Relaxed structures: P63/mmc InSe(0001) on Fm-3m CaF2(111)

1 cell of InSe(0001) on 1 of CaF2(111), with [1-210] along [10-1]; the film is strained by −4.7% and −4.7% in the plane and +2.7% along its normal. The learned potential PET-MAD placed the film on the substrate, for up to three pairs of terminations. DFT then relaxed up to 6 Å on each side of the interface, with the rest of the substrate held and the rest of the film rigid, and the same atoms of each slab alone.

The interface (6 Ca, 12 F, 6 In and 6 Se atoms), relaxed in r2SCAN+rVV10:
30
Lattice="3.8374 0 0 -1.9187 3.3233 0 0 0 56" pbc="T T F"
F 0.004 0.002 6.649
Ca 1.921 1.106 7.458
F 0.004 2.216 8.248
F 1.919 1.107 9.79
Ca -0.004 2.215 10.574
F 1.919 3.322 11.363
F 0 2.216 12.934
Ca 0 0 13.717
F 1.919 1.108 14.501
F 0 0 16.067
Ca 1.919 1.108 16.851
F 0 2.216 17.634
F 1.917 1.108 19.2
Ca -0.002 2.216 19.977
F 3.835 0.001 20.765
F -0.004 2.217 22.311
Ca 3.833 0.001 23.091
F 1.913 1.109 23.895
Se 3.811 0.009 26.483
In 1.893 1.117 27.836
In 1.891 1.118 30.611
Se 3.809 0.01 31.98
Se 1.887 1.118 35.15
In 3.806 0.01 36.518
In 3.81 0.012 39.294
Se 1.891 1.12 40.664
Se 3.807 0.012 43.834
In 1.888 1.119 45.203
In 1.885 1.125 47.976
Se 3.805 0.018 49.345

The strained slab of P63/mmc InSe(0001) alone (6 In and 6 Se atoms), relaxed in r2SCAN+rVV10:
12
Lattice="3.8374 0 0 -1.9187 3.3233 0 0 0 36" pbc="T T F"
Se 3.809 0.009 6.564
In 1.891 1.116 7.933
In 1.883 1.121 10.706
Se 3.801 0.014 12.072
Se 1.88 1.122 15.242
In 3.799 0.014 16.61
In 3.802 0.015 19.386
Se 1.884 1.123 20.756
Se 3.799 0.015 23.926
In 1.88 1.123 25.294
In 1.877 1.129 28.067
Se 3.798 0.021 29.436
